Relaxed structures from a DFT study of these cases:
- a 2-atom In cluster on Ru(0001), with a full layer of H in fcc hollows
- a single In adatom on Ru(0001), with a full layer of H in fcc hollows
- a 3-atom In cluster on Ru(0001), with a full layer of H in fcc hollows
- a 4-atom In cluster on Ru(0001), with a full layer of H in fcc hollows
- a 5-atom In cluster on Ru(0001), with a full layer of H in fcc hollows
- a 6-atom In cluster on Ru(0001), with a full layer of H in fcc hollows

They can include metastable forms and reference structures, such as a clean host or a free molecule. Learned potentials proposed many of the starting structures, and made any amorphous part.

A slab (H16In6Ru64), relaxed in r2SCAN+rVV10 with the first 32 atoms held:
86
Lattice="10.788 0 0 -5.394 9.3427 0 0 0 25.9" pbc="T T F"
Ru -0.002 1.559 2
Ru 2.695 1.559 2
Ru 5.392 1.559 2
Ru 8.089 1.559 2
Ru -1.35 3.894 2
Ru 1.347 3.894 2
Ru 4.044 3.894 2
Ru 6.741 3.894 2
Ru -2.699 6.23 2
Ru -0.002 6.23 2
Ru 2.695 6.23 2
Ru 5.392 6.23 2
Ru -4.047 8.566 2
Ru -1.35 8.566 2
Ru 1.347 8.566 2
Ru 4.044 8.566 2
Ru 1.347 0.78 4.126
Ru 4.044 0.78 4.126
Ru 6.741 0.78 4.126
Ru 9.438 0.78 4.126
Ru -0.002 3.116 4.126
Ru 2.695 3.116 4.126
Ru 5.392 3.116 4.126
Ru 8.089 3.116 4.126
Ru -1.35 5.452 4.126
Ru 1.347 5.452 4.126
Ru 4.044 5.452 4.126
Ru 6.741 5.452 4.126
Ru -2.699 7.787 4.126
Ru -0.002 7.787 4.126
Ru 2.695 7.787 4.126
Ru 5.392 7.787 4.126
Ru 0.001 1.555 6.23
Ru 2.692 1.561 6.218
Ru 5.394 1.564 6.221
Ru 8.086 1.559 6.235
Ru -1.356 3.899 6.232
Ru 1.348 3.901 6.231
Ru 4.048 3.893 6.229
Ru 6.737 3.893 6.223
Ru -2.698 6.224 6.218
Ru 0.004 6.229 6.227
Ru 2.692 6.232 6.23
Ru 5.392 6.228 6.232
Ru -4.054 8.568 6.217
Ru -1.346 8.566 6.207
Ru 1.348 8.564 6.224
Ru 4.038 8.561 6.228
Ru 4.032 0.766 8.32
Ru 9.448 0.791 8.333
Ru -0.024 3.103 8.323
Ru 8.092 3.116 8.341
Ru -2.691 7.795 8.292
Ru 1.328 0.78 8.36
Ru 6.745 0.789 8.365
Ru 2.695 3.108 8.356
Ru 5.408 3.116 8.37
Ru -1.359 5.44 8.367
Ru 1.348 5.447 8.38
Ru 6.758 5.444 8.356
Ru 4.042 5.451 8.38
Ru -0.015 7.795 8.356
Ru 2.699 7.792 8.375
Ru 5.394 7.805 8.354
H 4.065 2.266 9.342
H -3.982 7.045 9.308
H -1.389 7.059 9.347
H 5.322 0.018 9.353
H 8.115 0.02 9.372
H 6.722 2.331 9.4
H 9.437 2.338 9.388
H 1.317 2.368 9.366
H 0 4.636 9.371
H 2.642 4.598 9.391
H -2.702 4.694 9.406
H 5.461 4.669 9.366
H 1.287 7.05 9.366
H 4.08 7.087 9.38
H -5.379 9.331 9.406
H -2.662 9.286 9.353
In 2.291 1.236 11.101
In 4.443 3.557 11.141
In -0.475 6.083 11.121
In 2.685 6.232 11.058
In 1.21 9.09 11.137
In 5.895 6.451 11.179

A slab (H16In6Ru64), relaxed in r2SCAN+rVV10 with the first 32 atoms held:
86
Lattice="10.788 0 0 -5.394 9.3427 0 0 0 25.9" pbc="T T F"
Ru -0.002 1.559 2
Ru 2.695 1.559 2
Ru 5.392 1.559 2
Ru 8.089 1.559 2
Ru -1.35 3.894 2
Ru 1.347 3.894 2
Ru 4.044 3.894 2
Ru 6.741 3.894 2
Ru -2.699 6.23 2
Ru -0.002 6.23 2
Ru 2.695 6.23 2
Ru 5.392 6.23 2
Ru -4.047 8.566 2
Ru -1.35 8.566 2
Ru 1.347 8.566 2
Ru 4.044 8.566 2
Ru 1.347 0.78 4.126
Ru 4.044 0.78 4.126
Ru 6.741 0.78 4.126
Ru 9.438 0.78 4.126
Ru -0.002 3.116 4.126
Ru 2.695 3.116 4.126
Ru 5.392 3.116 4.126
Ru 8.089 3.116 4.126
Ru -1.35 5.452 4.126
Ru 1.347 5.452 4.126
Ru 4.044 5.452 4.126
Ru 6.741 5.452 4.126
Ru -2.699 7.787 4.126
Ru -0.002 7.787 4.126
Ru 2.695 7.787 4.126
Ru 5.392 7.787 4.126
Ru -0.008 1.557 6.236
Ru 2.696 1.559 6.232
Ru 5.399 1.558 6.237
Ru 8.089 1.556 6.229
Ru -1.353 3.897 6.226
Ru 1.341 3.89 6.222
Ru 4.049 3.89 6.221
Ru 6.742 3.895 6.226
Ru -2.699 6.231 6.229
Ru -0.006 6.233 6.214
Ru 2.694 6.236 6.202
Ru 5.396 6.232 6.214
Ru -4.049 8.563 6.232
Ru -1.349 8.563 6.233
Ru 1.345 8.568 6.221
Ru 4.046 8.568 6.221
Ru 1.374 0.785 8.336
Ru 4.016 0.785 8.337
Ru 2.693 3.109 8.331
Ru 1.381 5.447 8.299
Ru 4.005 5.451 8.296
Ru -2.698 7.795 8.346
Ru 2.694 7.758 8.34
Ru 6.739 0.781 8.384
Ru 9.442 0.783 8.385
Ru 0.021 3.114 8.358
Ru 5.374 3.115 8.37
Ru 8.089 3.118 8.373
Ru -1.35 5.465 8.367
Ru 6.738 5.466 8.36
Ru -0.013 7.789 8.36
Ru 5.405 7.789 8.361
H 0.103 4.7 9.322
H 5.289 4.728 9.31
H 2.692 9.239 9.35
H 0.027 0.027 9.363
H 2.696 0.007 9.398
H 5.362 0.03 9.364
H -1.246 2.32 9.388
H 1.333 2.344 9.395
H 4.058 2.347 9.396
H 6.631 2.298 9.396
H 2.696 4.679 9.382
H -2.711 4.768 9.368
H -1.339 6.991 9.4
H 1.37 6.96 9.354
H 4.013 6.963 9.352
H 6.731 6.99 9.399
In 8.158 1.403 11.008
In 6.393 4.154 10.988
In -1.118 4.359 11.014
In 0.865 8.206 11.129
In 4.574 8.165 11.141
In 8.067 3.307 13.416

A slab (H16In6Ru64), relaxed in r2SCAN+rVV10 with the first 32 atoms held:
86
Lattice="10.788 0 0 -5.394 9.3427 0 0 0 25.9" pbc="T T F"
Ru -0.002 1.559 2
Ru 2.695 1.559 2
Ru 5.392 1.559 2
Ru 8.089 1.559 2
Ru -1.35 3.894 2
Ru 1.347 3.894 2
Ru 4.044 3.894 2
Ru 6.741 3.894 2
Ru -2.699 6.23 2
Ru -0.002 6.23 2
Ru 2.695 6.23 2
Ru 5.392 6.23 2
Ru -4.047 8.566 2
Ru -1.35 8.566 2
Ru 1.347 8.566 2
Ru 4.044 8.566 2
Ru 1.347 0.78 4.126
Ru 4.044 0.78 4.126
Ru 6.741 0.78 4.126
Ru 9.438 0.78 4.126
Ru -0.002 3.116 4.126
Ru 2.695 3.116 4.126
Ru 5.392 3.116 4.126
Ru 8.089 3.116 4.126
Ru -1.35 5.452 4.126
Ru 1.347 5.452 4.126
Ru 4.044 5.452 4.126
Ru 6.741 5.452 4.126
Ru -2.699 7.787 4.126
Ru -0.002 7.787 4.126
Ru 2.695 7.787 4.126
Ru 5.392 7.787 4.126
Ru -0.005 1.56 6.236
Ru 2.695 1.563 6.229
Ru 5.393 1.56 6.235
Ru 8.091 1.558 6.226
Ru -1.351 3.898 6.228
Ru 1.348 3.892 6.215
Ru 4.045 3.891 6.219
Ru 6.74 3.891 6.229
Ru -2.695 6.229 6.232
Ru -0.005 6.231 6.216
Ru 2.693 6.23 6.211
Ru 5.395 6.23 6.223
Ru -4.046 8.565 6.235
Ru -1.349 8.565 6.232
Ru 1.345 8.564 6.218
Ru 4.041 8.573 6.226
Ru 1.359 0.756 8.336
Ru 4.021 0.781 8.34
Ru 1.371 5.451 8.322
Ru 4.04 5.484 8.31
Ru 6.722 5.481 8.341
Ru -2.708 7.8 8.343
Ru 2.702 7.759 8.331
Ru 5.401 7.784 8.334
Ru 6.741 0.767 8.357
Ru 9.447 0.777 8.392
Ru 0.014 3.123 8.351
Ru 2.697 3.106 8.355
Ru 5.383 3.115 8.382
Ru 8.089 3.114 8.364
Ru -1.359 5.464 8.381
Ru -0.013 7.788 8.356
H 8.031 4.721 9.343
H 2.701 9.251 9.35
H 5.356 0.035 9.36
H 10.775 0.01 9.393
H 1.331 2.292 9.365
H 6.717 2.275 9.358
H -1.267 2.355 9.366
H 4.04 2.354 9.4
H 0.054 4.723 9.352
H 2.73 4.718 9.358
H 5.347 4.746 9.352
H 1.365 6.947 9.363
H -1.336 7 9.398
H 4.026 7.017 9.392
H 6.741 7.003 9.395
H -2.705 9.341 9.401
In 8.511 1.282 11.023
In 6.092 3.56 11.063
In 1.732 3.717 11.088
In -1.396 4.548 11.072
In 0.863 8.251 11.113
In 8.027 3.139 13.429

A slab (H16In6Ru64), relaxed in RPBE with the first 32 atoms held:
86
Lattice="10.788 0 0 -5.394 9.3427 0 0 0 25.9" pbc="T T F"
Ru -0.002 1.559 2
Ru 2.695 1.559 2
Ru 5.392 1.559 2
Ru 8.089 1.559 2
Ru -1.35 3.894 2
Ru 1.347 3.894 2
Ru 4.044 3.894 2
Ru 6.741 3.894 2
Ru -2.699 6.23 2
Ru -0.002 6.23 2
Ru 2.695 6.23 2
Ru 5.392 6.23 2
Ru -4.047 8.566 2
Ru -1.35 8.566 2
Ru 1.347 8.566 2
Ru 4.044 8.566 2
Ru 1.347 0.78 4.126
Ru 4.044 0.78 4.126
Ru 6.741 0.78 4.126
Ru 9.438 0.78 4.126
Ru -0.002 3.116 4.126
Ru 2.695 3.116 4.126
Ru 5.392 3.116 4.126
Ru 8.089 3.116 4.126
Ru -1.35 5.452 4.126
Ru 1.347 5.452 4.126
Ru 4.044 5.452 4.126
Ru 6.741 5.452 4.126
Ru -2.699 7.787 4.126
Ru -0.002 7.787 4.126
Ru 2.695 7.787 4.126
Ru 5.392 7.787 4.126
Ru 0 1.556 6.278
Ru 2.692 1.56 6.268
Ru 5.396 1.564 6.27
Ru 8.086 1.558 6.278
Ru -1.354 3.899 6.278
Ru 1.348 3.9 6.279
Ru 4.048 3.894 6.28
Ru 6.737 3.894 6.267
Ru -2.698 6.224 6.269
Ru 0.003 6.228 6.275
Ru 2.694 6.232 6.286
Ru 5.393 6.228 6.278
Ru -4.054 8.567 6.266
Ru -1.345 8.566 6.262
Ru 1.349 8.564 6.274
Ru 4.039 8.562 6.275
Ru 4.033 0.773 8.409
Ru 9.443 0.789 8.422
Ru -0.018 3.107 8.415
Ru 2.695 3.108 8.442
Ru 8.093 3.115 8.425
Ru -2.693 7.794 8.385
Ru -0.009 7.792 8.449
Ru 5.393 7.797 8.444
Ru 1.334 0.781 8.458
Ru 6.749 0.785 8.46
Ru 5.404 3.116 8.465
Ru -1.353 5.44 8.462
Ru 1.349 5.447 8.477
Ru 6.749 5.446 8.453
Ru 4.045 5.451 8.48
Ru 2.7 7.789 8.473
H -3.993 7.044 9.435
H 5.333 0.009 9.466
H 8.114 0.022 9.5
H 4.045 2.287 9.469
H 6.728 2.333 9.508
H 9.433 2.338 9.49
H 1.316 2.361 9.485
H -0.006 4.641 9.499
H 2.653 4.604 9.513
H -2.701 4.685 9.509
H 5.456 4.654 9.506
H 1.297 7.043 9.505
H -1.381 7.057 9.464
H 4.076 7.087 9.52
H -5.388 9.339 9.507
H -2.67 9.297 9.467
In 2.68 6.168 11.302
In 2.111 1.115 11.352
In 4.625 3.361 11.409
In -0.621 6.053 11.366
In 6.004 6.423 11.409
In 1.174 9.175 11.36

A slab (H16In6Ru64), relaxed in PBEsol with the first 32 atoms held:
86
Lattice="10.788 0 0 -5.394 9.3427 0 0 0 25.9" pbc="T T F"
Ru -0.002 1.559 2
Ru 2.695 1.559 2
Ru 5.392 1.559 2
Ru 8.089 1.559 2
Ru -1.35 3.894 2
Ru 1.347 3.894 2
Ru 4.044 3.894 2
Ru 6.741 3.894 2
Ru -2.699 6.23 2
Ru -0.002 6.23 2
Ru 2.695 6.23 2
Ru 5.392 6.23 2
Ru -4.047 8.566 2
Ru -1.35 8.566 2
Ru 1.347 8.566 2
Ru 4.044 8.566 2
Ru 1.347 0.78 4.126
Ru 4.044 0.78 4.126
Ru 6.741 0.78 4.126
Ru 9.438 0.78 4.126
Ru -0.002 3.116 4.126
Ru 2.695 3.116 4.126
Ru 5.392 3.116 4.126
Ru 8.089 3.116 4.126
Ru -1.35 5.452 4.126
Ru 1.347 5.452 4.126
Ru 4.044 5.452 4.126
Ru 6.741 5.452 4.126
Ru -2.699 7.787 4.126
Ru -0.002 7.787 4.126
Ru 2.695 7.787 4.126
Ru 5.392 7.787 4.126
Ru 0.002 1.554 6.22
Ru 2.691 1.561 6.209
Ru 5.396 1.564 6.216
Ru 8.086 1.558 6.225
Ru -1.356 3.9 6.223
Ru 1.349 3.901 6.223
Ru 4.049 3.892 6.223
Ru 6.736 3.894 6.217
Ru -2.696 6.221 6.21
Ru 0.003 6.228 6.22
Ru 2.692 6.233 6.224
Ru 5.392 6.229 6.224
Ru -4.055 8.57 6.209
Ru -1.345 8.566 6.197
Ru 1.349 8.565 6.219
Ru 4.038 8.56 6.221
Ru 4.029 0.769 8.304
Ru 9.446 0.791 8.316
Ru -0.023 3.102 8.308
Ru 2.694 3.105 8.342
Ru 8.091 3.115 8.326
Ru 6.758 5.446 8.342
Ru -2.692 7.792 8.273
Ru -0.015 7.795 8.341
Ru 5.396 7.803 8.342
Ru 1.33 0.782 8.351
Ru 6.748 0.789 8.359
Ru 5.407 3.115 8.357
Ru -1.357 5.439 8.361
Ru 1.348 5.446 8.365
Ru 4.042 5.451 8.367
Ru 2.699 7.792 8.366
H 5.309 0.025 9.327
H 4.065 2.263 9.328
H 5.462 4.67 9.347
H 1.291 7.046 9.349
H -3.968 7.054 9.292
H -1.405 7.071 9.329
H -2.655 9.265 9.329
H 8.135 0.024 9.363
H 6.731 2.336 9.389
H 9.437 2.338 9.365
H 1.308 2.378 9.357
H 0.006 4.616 9.356
H 2.644 4.594 9.377
H -2.704 4.682 9.39
H 4.078 7.092 9.368
H -5.389 9.336 9.387
In 2.691 6.208 11.042
In 2.385 1.232 11.061
In 4.481 3.552 11.135
In -0.442 6.12 11.083
In 5.856 6.449 11.126
In 1.178 9.025 11.091

A slab (H16In6Ru64), relaxed in RPBE with the first 32 atoms held:
86
Lattice="10.788 0 0 -5.394 9.3427 0 0 0 25.9" pbc="T T F"
Ru -0.002 1.559 2
Ru 2.695 1.559 2
Ru 5.392 1.559 2
Ru 8.089 1.559 2
Ru -1.35 3.894 2
Ru 1.347 3.894 2
Ru 4.044 3.894 2
Ru 6.741 3.894 2
Ru -2.699 6.23 2
Ru -0.002 6.23 2
Ru 2.695 6.23 2
Ru 5.392 6.23 2
Ru -4.047 8.566 2
Ru -1.35 8.566 2
Ru 1.347 8.566 2
Ru 4.044 8.566 2
Ru 1.347 0.78 4.126
Ru 4.044 0.78 4.126
Ru 6.741 0.78 4.126
Ru 9.438 0.78 4.126
Ru -0.002 3.116 4.126
Ru 2.695 3.116 4.126
Ru 5.392 3.116 4.126
Ru 8.089 3.116 4.126
Ru -1.35 5.452 4.126
Ru 1.347 5.452 4.126
Ru 4.044 5.452 4.126
Ru 6.741 5.452 4.126
Ru -2.699 7.787 4.126
Ru -0.002 7.787 4.126
Ru 2.695 7.787 4.126
Ru 5.392 7.787 4.126
Ru -0.008 1.557 6.286
Ru 2.696 1.558 6.28
Ru 5.399 1.558 6.287
Ru 8.089 1.557 6.286
Ru -1.353 3.896 6.276
Ru 1.341 3.89 6.27
Ru 4.05 3.889 6.268
Ru 6.743 3.895 6.275
Ru -2.698 6.229 6.279
Ru -0.007 6.233 6.262
Ru 2.694 6.236 6.25
Ru 5.397 6.232 6.262
Ru -4.049 8.563 6.279
Ru -1.348 8.563 6.279
Ru 1.344 8.569 6.272
Ru 4.046 8.569 6.272
Ru 1.369 0.784 8.425
Ru 4.022 0.785 8.425
Ru 2.695 3.108 8.417
Ru 1.376 5.448 8.384
Ru 4.012 5.451 8.38
Ru -2.698 7.795 8.431
Ru 2.695 7.764 8.435
Ru 6.739 0.78 8.488
Ru 9.444 0.783 8.49
Ru 0.019 3.115 8.452
Ru 5.378 3.115 8.47
Ru 8.09 3.119 8.469
Ru -1.35 5.463 8.47
Ru 6.74 5.464 8.459
Ru -0.012 7.79 8.457
Ru 5.404 7.79 8.458
H 0.11 4.697 9.445
H 5.286 4.732 9.432
H 0.03 0.016 9.496
H 2.696 0.009 9.498
H 5.361 0.019 9.495
H -1.245 2.324 9.52
H 1.337 2.344 9.499
H 4.056 2.345 9.504
H 6.635 2.298 9.532
H 2.696 4.679 9.475
H -2.713 4.77 9.509
H -1.342 6.996 9.511
H 1.37 6.958 9.468
H 4.016 6.961 9.466
H 6.735 6.994 9.508
H 2.694 9.234 9.488
In 8.181 1.393 11.238
In 6.333 4.175 11.208
In -1.086 4.44 11.236
In 0.824 8.125 11.357
In 4.633 8.071 11.37
In 8.065 3.354 13.733

A slab (H16In6Ru64), relaxed in PBEsol with the first 32 atoms held:
86
Lattice="10.788 0 0 -5.394 9.3427 0 0 0 25.9" pbc="T T F"
Ru -0.002 1.559 2
Ru 2.695 1.559 2
Ru 5.392 1.559 2
Ru 8.089 1.559 2
Ru -1.35 3.894 2
Ru 1.347 3.894 2
Ru 4.044 3.894 2
Ru 6.741 3.894 2
Ru -2.699 6.23 2
Ru -0.002 6.23 2
Ru 2.695 6.23 2
Ru 5.392 6.23 2
Ru -4.047 8.566 2
Ru -1.35 8.566 2
Ru 1.347 8.566 2
Ru 4.044 8.566 2
Ru 1.347 0.78 4.126
Ru 4.044 0.78 4.126
Ru 6.741 0.78 4.126
Ru 9.438 0.78 4.126
Ru -0.002 3.116 4.126
Ru 2.695 3.116 4.126
Ru 5.392 3.116 4.126
Ru 8.089 3.116 4.126
Ru -1.35 5.452 4.126
Ru 1.347 5.452 4.126
Ru 4.044 5.452 4.126
Ru 6.741 5.452 4.126
Ru -2.699 7.787 4.126
Ru -0.002 7.787 4.126
Ru 2.695 7.787 4.126
Ru 5.392 7.787 4.126
Ru -0.008 1.557 6.229
Ru 2.696 1.558 6.222
Ru 5.399 1.557 6.23
Ru 8.09 1.557 6.228
Ru -1.353 3.896 6.223
Ru 1.342 3.889 6.213
Ru 4.049 3.888 6.212
Ru 6.743 3.895 6.222
Ru -2.698 6.23 6.224
Ru -0.006 6.234 6.211
Ru 2.695 6.235 6.196
Ru 5.397 6.234 6.211
Ru -4.048 8.562 6.227
Ru -1.348 8.563 6.226
Ru 1.344 8.569 6.218
Ru 4.046 8.569 6.218
Ru 1.374 0.786 8.32
Ru 4.018 0.786 8.321
Ru 0.023 3.115 8.341
Ru 2.694 3.106 8.312
Ru 1.382 5.444 8.281
Ru 4.006 5.446 8.278
Ru 6.74 5.469 8.347
Ru -2.697 7.793 8.332
Ru 2.695 7.757 8.328
Ru 6.738 0.781 8.372
Ru 9.446 0.785 8.374
Ru 5.375 3.115 8.354
Ru 8.09 3.117 8.363
Ru -1.348 5.467 8.355
Ru -0.012 7.79 8.352
Ru 5.404 7.789 8.353
H 0.109 4.704 9.304
H 5.289 4.734 9.293
H 1.371 6.937 9.327
H 4.014 6.939 9.323
H 2.696 9.243 9.34
H 0.038 0.032 9.358
H 2.696 0.008 9.374
H 5.354 0.034 9.358
H -1.242 2.322 9.379
H 1.339 2.344 9.375
H 4.056 2.345 9.377
H 6.631 2.295 9.386
H 2.697 4.674 9.357
H -2.711 4.771 9.353
H -1.341 6.993 9.393
H 6.735 6.993 9.391
In 8.16 1.432 10.998
In 6.409 4.141 10.963
In -1.136 4.356 10.991
In 0.981 8.21 11.082
In 4.453 8.17 11.094
In 8.066 3.334 13.385
